Relaxed structures: P4/nmm CuMnAs(100) on Pmn21 Ag3PS4(010)

2 cells of CuMnAs(100) on 1 of Ag3PS4(010), with [001] along [001]; the film is strained by +3.5% and +0.1% in the plane and −1.9% along its normal. The learned potential PET-MAD placed the film on the substrate, for up to three pairs of terminations. DFT then relaxed up to 6 Å on each side of the interface, with the rest of the substrate held and the rest of the film rigid, and the same atoms of each slab alone.

The interface (24 Ag, 14 As, 14 Cu, 14 Mn, 8 P and 32 S atoms), relaxed in r2SCAN+rVV10:
106
Lattice="6.4887 0 0 0 7.5571 0 0 0 51.84" pbc="T T F"
S 6.057 2.116 6.586
S 6.057 5.45 6.593
Ag 3.854 1.743 7.564
P 0.174 3.782 7.628
S 2.227 3.775 7.628
Ag 3.85 5.804 7.575
Ag 6.319 0.006 8.047
S 2.489 0 8.637
S 5.776 3.778 9.522
Ag 3.12 3.776 10.023
P 3.419 0 10.483
S 5.467 7.554 10.461
Ag 0.328 2.185 11.134
Ag 0.328 5.371 11.135
S 2.776 1.675 11.492
S 2.776 5.882 11.492
S 6.021 2.103 13.62
S 6.021 5.454 13.62
Ag 3.581 1.687 13.939
Ag 3.581 5.87 13.939
P 0.167 3.778 14.645
S 2.207 3.778 14.662
Ag 6.468 0 14.981
S 2.545 0 15.46
S 5.789 3.778 16.507
Ag 3.223 3.778 16.986
P 3.411 0 17.322
S 5.451 0 17.305
Ag 0.337 2.092 18.029
Ag 0.337 5.465 18.029
S 2.776 1.675 18.347
S 2.776 5.882 18.347
S 6.021 2.103 20.475
S 6.021 5.454 20.475
Ag 3.581 1.687 20.793
Ag 3.581 5.87 20.793
P 0.167 3.778 21.5
S 2.207 3.778 21.517
Ag 6.468 0 21.836
S 2.545 0 22.315
S 5.789 3.778 23.362
Ag 3.223 3.778 23.841
P 3.411 0 24.177
S 5.451 0 24.16
Ag 0.337 2.092 24.883
Ag 0.337 5.465 24.883
S 2.776 1.675 25.201
S 2.776 5.882 25.201
S 6.021 2.103 27.33
S 6.021 5.454 27.33
Ag 3.554 6.021 27.625
Ag 3.431 1.369 27.715
S 2.319 3.726 28.106
Ag 0.665 0.116 28.292
P 0.272 3.783 28.303
S 2.566 6.9 29.714
S 6.137 3.84 30.249
Ag 3.555 3.26 30.29
S 5.682 7.53 30.609
P 3.794 0.78 30.667
Ag 0.43 1.872 31.713
Ag 0.848 5.641 31.657
S 3.026 4.235 32.579
S 3.034 0.502 32.705
Mn 2.45 2.461 34.111
Cu 4.758 4.265 34.124
Mn 2.469 6.056 34.117
As 6.359 6.126 34.14
Cu 4.781 0.469 34.21
As 6.349 2.385 34.19
Mn 0.392 0.46 35.893
Mn 0.384 4.268 35.911
As 2.933 0.466 36.029
Cu 4.612 2.362 35.984
Cu 4.626 6.129 35.975
As 2.941 4.252 36.075
Cu 4.686 0.468 37.831
Mn 2.427 2.35 37.84
As 6.371 2.356 37.829
Cu 4.702 4.244 37.847
Mn 2.429 6.144 37.841
As 6.37 6.14 37.83
Mn 0.378 0.469 39.696
As 2.949 0.469 39.696
Cu 4.662 2.359 39.696
Mn 0.378 4.248 39.696
As 2.949 4.248 39.696
Cu 4.662 6.137 39.696
Cu 4.662 0.469 41.547
Mn 2.458 2.359 41.547
As 6.375 2.359 41.547
Cu 4.662 4.248 41.547
Mn 2.458 6.137 41.547
As 6.375 6.137 41.547
Mn 0.378 0.469 43.399
As 2.949 0.469 43.399
Cu 4.662 2.359 43.399
Mn 0.378 4.248 43.399
As 2.949 4.248 43.399
Cu 4.662 6.137 43.399
Cu 4.662 0.469 45.25
Mn 2.458 2.359 45.25
As 6.375 2.359 45.25
Cu 4.662 4.248 45.25
Mn 2.458 6.137 45.25
As 6.375 6.137 45.25

The strained slab of P4/nmm CuMnAs(100) alone (14 As, 14 Cu and 14 Mn atoms), relaxed in r2SCAN+rVV10:
42
Lattice="6.4887 0 0 0 7.5571 0 0 0 25.6" pbc="T T F"
As 6.263 2.354 7.12
As 6.263 6.132 7.12
Cu 4.797 0.464 7.468
Mn 2.239 2.354 7.514
Cu 4.797 4.243 7.468
Mn 2.239 6.133 7.514
Mn 0.414 0.465 9.008
Mn 0.414 4.243 9.008
As 2.985 0.465 9.068
As 2.985 4.243 9.068
Cu 4.737 2.354 9.159
Cu 4.737 6.132 9.159
Mn 2.446 2.354 10.943
Mn 2.446 6.133 10.943
Cu 4.689 0.465 10.963
As 6.406 2.354 10.962
Cu 4.689 4.243 10.963
As 6.406 6.132 10.962
Mn 0.386 0.465 12.8
As 2.957 0.465 12.8
Cu 4.671 2.354 12.8
Mn 0.386 4.243 12.8
As 2.957 4.243 12.8
Cu 4.671 6.133 12.8
Cu 4.671 0.465 14.652
Mn 2.466 2.354 14.652
As 6.384 2.354 14.652
Cu 4.671 4.243 14.652
Mn 2.466 6.133 14.652
As 6.384 6.133 14.652
Mn 0.386 0.465 16.503
As 2.957 0.465 16.503
Cu 4.671 2.354 16.503
Mn 0.386 4.243 16.503
As 2.957 4.243 16.503
Cu 4.671 6.133 16.503
Cu 4.671 0.465 18.355
Mn 2.466 2.354 18.355
As 6.384 2.354 18.355
Cu 4.671 4.243 18.355
Mn 2.466 6.133 18.355
As 6.384 6.133 18.355
